Relaxed surfaces of WBe3 (P-3m1)

Miller indices refer to the conventional cell with roughly a = 4.4 Å, c = 23.1 Å. A slab's termination, or an adsorbate's site, needn't be the most stable one. Unless it was free, the lattice is the bulk crystal's, which may come from another functional.

A (0001) slab with CO added as an adsorbate (90 Be, 1 C, 1 O and 30 W atoms), relaxed in r2SCAN with the first 60 atoms held:
122
Lattice="0 7.7332 0 -6.6971 3.8666 0 0 0 36.0566" pbc="T T F"
Be -2.232 1.289 6.13
Be -4.465 5.155 6.13
Be 0 5.155 6.13
Be 0 1.35 6.224
Be -5.528 3.192 6.224
Be -3.402 3.192 6.224
Be -1.063 3.192 6.224
Be -2.232 5.217 6.224
Be -5.634 7.058 6.224
Be -3.296 7.058 6.224
Be -1.169 7.058 6.224
Be -4.465 9.083 6.224
Be -1.116 0.644 7.911
Be -2.232 2.578 7.911
Be -5.581 4.511 7.911
Be -3.348 4.511 7.911
Be -1.116 4.511 7.911
Be -4.465 6.445 7.911
Be 0 6.445 7.911
Be -5.581 8.377 7.911
Be -3.349 8.377 7.911
W -4.465 2.578 9.041
W 0 2.578 9.041
W -2.232 6.444 9.041
Be -2.232 1.289 9.592
Be -4.465 5.155 9.592
Be 0 5.155 9.592
W 0 0 10.028
W -2.232 3.867 10.028
W -4.465 7.733 10.028
Be -3.361 1.94 11.358
Be -1.104 1.94 11.358
Be -4.465 3.853 11.358
Be 0 3.853 11.358
Be -5.593 5.807 11.358
Be -3.337 5.807 11.358
Be -1.128 5.807 11.358
Be -2.232 7.719 11.358
Be -5.569 9.673 11.358
W 0 0 12.738
W -2.232 3.867 12.738
W -4.465 7.733 12.738
Be -4.465 2.578 13.162
Be 0 2.578 13.162
Be -2.232 6.444 13.162
W -2.232 1.289 13.672
W -4.465 5.155 13.672
W 0 5.155 13.672
Be 0 1.294 14.987
Be -5.577 3.22 14.987
Be -3.353 3.22 14.987
Be -1.112 3.22 14.987
Be -2.232 5.16 14.987
Be -5.585 7.086 14.987
Be -3.345 7.086 14.987
Be -1.12 7.086 14.987
Be -4.465 9.027 14.987
W -2.232 1.289 16.341
W -4.465 5.155 16.341
W 0 5.155 16.341
W -4.465 2.578 17.214
W 0 2.578 17.213
W -2.232 6.444 17.214
Be -1.121 0.649 18.57
Be -2.231 2.571 18.57
Be -5.576 4.515 18.57
Be -3.353 4.513 18.569
Be -1.11 4.513 18.57
Be -4.466 6.437 18.57
Be 0 6.439 18.569
Be -5.587 8.38 18.57
Be -3.344 8.38 18.569
W -4.465 2.577 19.882
W 0 2.577 19.885
W -2.233 6.444 19.882
Be -4.464 5.154 20.391
Be 0 5.156 20.391
Be -2.234 9.021 20.391
W -2.234 3.867 20.822
W -4.464 7.734 20.822
W 0 7.731 20.822
Be -1.126 1.928 22.201
Be -4.463 3.879 22.192
Be 0 3.877 22.201
Be -5.572 5.794 22.201
Be -3.359 5.791 22.192
Be -1.105 5.795 22.192
Be -2.235 7.745 22.192
Be -5.593 9.662 22.192
Be -3.339 9.658 22.192
W -2.234 3.867 23.523
W -4.464 7.733 23.523
W 0 7.732 23.523
Be -2.233 6.444 23.95
Be -4.465 10.31 23.95
Be 0 2.577 23.984
W -2.231 1.289 24.517
W -4.467 5.156 24.517
W 0 5.153 24.517
Be -3.365 3.232 25.636
Be -2.25 5.163 25.636
Be -3.333 7.099 25.636
Be -1.115 7.069 25.636
Be -4.448 9.029 25.636
Be -5.583 10.936 25.636
Be 0 1.288 25.673
Be -1.116 3.221 25.673
Be -5.582 7.088 25.673
Be -2.281 2.485 27.289
Be -5.478 4.514 27.289
Be -1.061 4.597 27.291
Be -4.418 6.352 27.29
Be -1.221 8.381 27.289
Be -5.637 8.464 27.29
Be -3.363 4.518 27.361
Be -2.233 6.443 27.437
Be -0.001 6.428 27.361
Be -3.336 8.385 27.361
Be -4.465 10.31 27.437
Be -0.001 2.576 27.532
C -0.001 2.57 29.191
O -0.001 2.566 30.332

A (0001) slab with CO added as an adsorbate (90 Be, 1 C, 1 O and 30 W atoms), relaxed in r2SCAN with the first 60 atoms held:
122
Lattice="0 7.7332 0 -6.6971 3.8666 0 0 0 36.0566" pbc="T T F"
Be -2.232 1.289 6.13
Be -4.465 5.155 6.13
Be 0 5.155 6.13
Be 0 1.35 6.224
Be -5.528 3.192 6.224
Be -3.402 3.192 6.224
Be -1.063 3.192 6.224
Be -2.232 5.217 6.224
Be -5.634 7.058 6.224
Be -3.296 7.058 6.224
Be -1.169 7.058 6.224
Be -4.465 9.083 6.224
Be -1.116 0.644 7.911
Be -2.232 2.578 7.911
Be -5.581 4.511 7.911
Be -3.348 4.511 7.911
Be -1.116 4.511 7.911
Be -4.465 6.445 7.911
Be 0 6.445 7.911
Be -5.581 8.377 7.911
Be -3.349 8.377 7.911
W -4.465 2.578 9.041
W 0 2.578 9.041
W -2.232 6.444 9.041
Be -2.232 1.289 9.592
Be -4.465 5.155 9.592
Be 0 5.155 9.592
W 0 0 10.028
W -2.232 3.867 10.028
W -4.465 7.733 10.028
Be -3.361 1.94 11.358
Be -1.104 1.94 11.358
Be -4.465 3.853 11.358
Be 0 3.853 11.358
Be -5.593 5.807 11.358
Be -3.337 5.807 11.358
Be -1.128 5.807 11.358
Be -2.232 7.719 11.358
Be -5.569 9.673 11.358
W 0 0 12.738
W -2.232 3.867 12.738
W -4.465 7.733 12.738
Be -4.465 2.578 13.162
Be 0 2.578 13.162
Be -2.232 6.444 13.162
W -2.232 1.289 13.672
W -4.465 5.155 13.672
W 0 5.155 13.672
Be 0 1.294 14.987
Be -5.577 3.22 14.987
Be -3.353 3.22 14.987
Be -1.112 3.22 14.987
Be -2.232 5.16 14.987
Be -5.585 7.086 14.987
Be -3.345 7.086 14.987
Be -1.12 7.086 14.987
Be -4.465 9.027 14.987
W -2.232 1.289 16.341
W -4.465 5.155 16.341
W 0 5.155 16.341
W -4.465 2.578 17.214
W 0 2.577 17.214
W -2.232 6.445 17.214
Be -1.12 0.647 18.568
Be -2.232 2.572 18.568
Be -5.577 4.513 18.568
Be -3.353 4.514 18.568
Be -1.111 4.514 18.568
Be -4.465 6.439 18.568
Be 0 6.44 18.568
Be -5.586 8.38 18.568
Be -3.344 8.38 18.568
W -4.464 2.577 19.885
W 0 2.579 19.885
W -2.234 6.444 19.885
Be -2.232 1.289 20.396
Be -4.465 5.155 20.396
Be 0 5.156 20.396
W 0 0 20.813
W -2.232 3.867 20.815
W -4.465 7.733 20.815
Be -3.337 1.927 22.193
Be -1.126 1.922 22.194
Be -4.469 3.881 22.194
Be 0 3.88 22.193
Be -5.571 5.789 22.194
Be -3.36 5.793 22.193
Be -1.102 5.797 22.194
Be -2.228 7.747 22.194
Be -5.596 9.663 22.194
W 0 0 23.536
W -2.232 3.867 23.528
W -4.465 7.733 23.528
Be -4.478 2.585 23.973
Be 0 2.563 23.973
Be -2.219 6.452 23.973
W -2.245 1.296 24.501
W 0 5.141 24.501
W -4.452 5.163 24.501
Be 0 1.259 25.686
Be -5.607 3.237 25.686
Be -3.348 3.22 25.654
Be -1.114 3.224 25.654
Be -2.235 5.156 25.654
Be -5.583 7.09 25.654
Be -3.349 7.086 25.654
Be -1.09 7.104 25.686
Be -4.462 9.023 25.654
Be -2.229 2.519 27.349
Be -3.402 4.537 27.349
Be -1.067 4.544 27.349
Be -4.469 6.385 27.349
Be -5.63 8.41 27.349
Be -3.296 8.404 27.349
Be -4.444 2.565 27.449
Be 0 2.602 27.449
Be -2.254 6.432 27.449
Be -1.122 0.648 27.458
Be -5.575 4.514 27.458
Be 0 6.438 27.458
C 0 0 28.905
O 0 0 30.067

A (0001) slab with CO added as an adsorbate (90 Be, 1 C, 1 O and 30 W atoms), relaxed in r2SCAN with the first 60 atoms held:
122
Lattice="0 7.7332 0 -6.6971 3.8666 0 0 0 36.0566" pbc="T T F"
Be -2.232 1.289 6.13
Be -4.465 5.155 6.13
Be 0 5.155 6.13
Be 0 1.35 6.224
Be -5.528 3.192 6.224
Be -3.402 3.192 6.224
Be -1.063 3.192 6.224
Be -2.232 5.217 6.224
Be -5.634 7.058 6.224
Be -3.296 7.058 6.224
Be -1.169 7.058 6.224
Be -4.465 9.083 6.224
Be -1.116 0.644 7.911
Be -2.232 2.578 7.911
Be -5.581 4.511 7.911
Be -3.348 4.511 7.911
Be -1.116 4.511 7.911
Be -4.465 6.445 7.911
Be 0 6.445 7.911
Be -5.581 8.377 7.911
Be -3.349 8.377 7.911
W -4.465 2.578 9.041
W 0 2.578 9.041
W -2.232 6.444 9.041
Be -2.232 1.289 9.592
Be -4.465 5.155 9.592
Be 0 5.155 9.592
W 0 0 10.028
W -2.232 3.867 10.028
W -4.465 7.733 10.028
Be -3.361 1.94 11.358
Be -1.104 1.94 11.358
Be -4.465 3.853 11.358
Be 0 3.853 11.358
Be -5.593 5.807 11.358
Be -3.337 5.807 11.358
Be -1.128 5.807 11.358
Be -2.232 7.719 11.358
Be -5.569 9.673 11.358
W 0 0 12.738
W -2.232 3.867 12.738
W -4.465 7.733 12.738
Be -4.465 2.578 13.162
Be 0 2.578 13.162
Be -2.232 6.444 13.162
W -2.232 1.289 13.672
W -4.465 5.155 13.672
W 0 5.155 13.672
Be 0 1.294 14.987
Be -5.577 3.22 14.987
Be -3.353 3.22 14.987
Be -1.112 3.22 14.987
Be -2.232 5.16 14.987
Be -5.585 7.086 14.987
Be -3.345 7.086 14.987
Be -1.12 7.086 14.987
Be -4.465 9.027 14.987
W -2.232 1.289 16.341
W -4.465 5.155 16.341
W 0 5.155 16.341
W -4.465 2.578 17.214
W 0 2.576 17.213
W -2.231 6.445 17.213
Be -1.118 0.646 18.567
Be -2.231 2.571 18.568
Be -5.575 4.512 18.568
Be -3.352 4.513 18.566
Be -1.109 4.512 18.567
Be -4.462 6.438 18.567
Be -5.584 8.38 18.566
Be -3.342 8.38 18.568
Be -6.695 10.305 18.568
W -4.462 2.576 19.884
W -6.695 6.443 19.883
W -2.23 6.443 19.883
Be -2.23 1.288 20.39
Be -4.463 5.152 20.395
Be -6.693 9.022 20.395
W -6.696 3.866 20.817
W -2.229 3.87 20.813
W -4.466 7.729 20.813
Be -3.336 1.926 22.189
Be -1.124 1.927 22.188
Be -4.468 3.88 22.195
Be -5.57 5.784 22.196
Be -3.359 5.791 22.193
Be -1.097 5.798 22.196
Be -6.695 7.747 22.193
Be -2.231 7.743 22.188
Be -5.594 9.663 22.195
W -0.008 0.005 23.549
W -2.228 3.873 23.521
W -4.468 7.726 23.521
Be -4.458 2.574 23.964
Be -6.688 6.431 23.965
Be -2.216 6.443 23.965
W -2.243 1.295 24.466
W -4.457 5.151 24.522
W -6.689 9.017 24.522
Be -5.564 3.212 25.638
Be -3.322 3.206 25.648
Be -1.098 3.219 25.619
Be -3.337 7.074 25.619
Be -4.437 9.007 25.648
Be -0.029 1.274 25.711
Be -2.217 5.147 25.656
Be -5.566 7.08 25.656
Be -1.118 7.121 25.711
Be -2.143 2.452 27.267
Be -5.434 4.506 27.318
Be -1.002 4.498 27.316
Be -4.396 6.352 27.316
Be -3.195 8.363 27.267
Be -6.619 10.186 27.318
Be -4.382 2.53 27.447
Be -3.323 4.49 27.393
Be -6.632 6.445 27.437
Be -2.2 6.388 27.437
Be -5.55 8.366 27.393
Be -1.007 0.581 27.654
C -0.532 0.307 29.235
O -0.28 0.162 30.34

A (0001) slab (90 Be and 30 W atoms), relaxed in r2SCAN with the first 60 atoms held:
120
Lattice="0 7.7332 0 -6.6971 3.8666 0 0 0 36.0566" pbc="T T F"
Be -2.232 1.289 6.13
Be -4.465 5.155 6.13
Be 0 5.155 6.13
Be 0 1.35 6.224
Be -5.528 3.192 6.224
Be -3.402 3.192 6.224
Be -1.063 3.192 6.224
Be -2.232 5.217 6.224
Be -5.634 7.058 6.224
Be -3.296 7.058 6.224
Be -1.169 7.058 6.224
Be -4.465 9.083 6.224
Be -1.116 0.644 7.911
Be -2.232 2.578 7.911
Be -5.581 4.511 7.911
Be -3.348 4.511 7.911
Be -1.116 4.511 7.911
Be -4.465 6.445 7.911
Be 0 6.445 7.911
Be -5.581 8.377 7.911
Be -3.349 8.377 7.911
W -4.465 2.578 9.041
W 0 2.578 9.041
W -2.232 6.444 9.041
Be -2.232 1.289 9.592
Be -4.465 5.155 9.592
Be 0 5.155 9.592
W 0 0 10.028
W -2.232 3.867 10.028
W -4.465 7.733 10.028
Be -3.361 1.94 11.358
Be -1.104 1.94 11.358
Be -4.465 3.853 11.358
Be 0 3.853 11.358
Be -5.593 5.807 11.358
Be -3.337 5.807 11.358
Be -1.128 5.807 11.358
Be -2.232 7.719 11.358
Be -5.569 9.673 11.358
W 0 0 12.738
W -2.232 3.867 12.738
W -4.465 7.733 12.738
Be -4.465 2.578 13.162
Be 0 2.578 13.162
Be -2.232 6.444 13.162
W -2.232 1.289 13.672
W -4.465 5.155 13.672
W 0 5.155 13.672
Be 0 1.294 14.987
Be -5.577 3.22 14.987
Be -3.353 3.22 14.987
Be -1.112 3.22 14.987
Be -2.232 5.16 14.987
Be -5.585 7.086 14.987
Be -3.345 7.086 14.987
Be -1.12 7.086 14.987
Be -4.465 9.027 14.987
W -2.232 1.289 16.341
W -4.465 5.155 16.341
W 0 5.155 16.341
W -4.464 2.577 17.215
W -6.696 6.444 17.215
W -2.232 6.444 17.215
Be -1.119 0.646 18.568
Be -2.231 2.571 18.569
Be -5.574 4.513 18.569
Be -3.351 4.513 18.568
Be -1.109 4.513 18.568
Be -4.463 6.438 18.568
Be -5.584 8.379 18.568
Be -3.342 8.379 18.569
Be -6.695 10.304 18.569
W -4.462 2.576 19.884
W -6.695 6.443 19.884
W -2.23 6.443 19.884
Be -2.23 1.287 20.392
Be -4.462 5.154 20.392
Be -6.694 9.02 20.392
W -6.694 3.865 20.819
W -2.23 3.865 20.819
W -4.462 7.732 20.819
Be -3.333 1.924 22.195
Be -1.125 1.924 22.196
Be -4.461 3.879 22.196
Be -5.565 5.79 22.196
Be -3.357 5.791 22.195
Be -1.1 5.791 22.196
Be -6.694 7.745 22.195
Be -2.229 7.746 22.196
Be -5.59 9.657 22.196
W -6.693 3.864 23.527
W -2.228 3.864 23.526
W -4.461 7.731 23.526
Be -4.461 2.576 23.964
Be -6.693 6.442 23.963
Be -2.228 6.442 23.963
W -2.228 1.287 24.512
W -4.46 5.153 24.512
W -6.693 9.019 24.512
Be -5.577 3.22 25.645
Be -3.344 3.22 25.646
Be -1.112 3.219 25.645
Be -6.693 5.153 25.645
Be -2.228 5.153 25.645
Be -5.577 7.086 25.645
Be -3.343 7.086 25.645
Be -1.112 7.086 25.645
Be -4.461 9.02 25.646
Be -1.163 0.671 27.336
Be -2.227 2.513 27.332
Be -5.524 4.539 27.335
Be -3.397 4.539 27.332
Be -1.058 4.539 27.331
Be -4.46 6.38 27.331
Be -5.629 8.406 27.332
Be -3.29 8.405 27.332
Be -6.693 10.247 27.335
Be -4.46 2.575 27.424
Be -6.692 6.442 27.425
Be -2.227 6.441 27.425
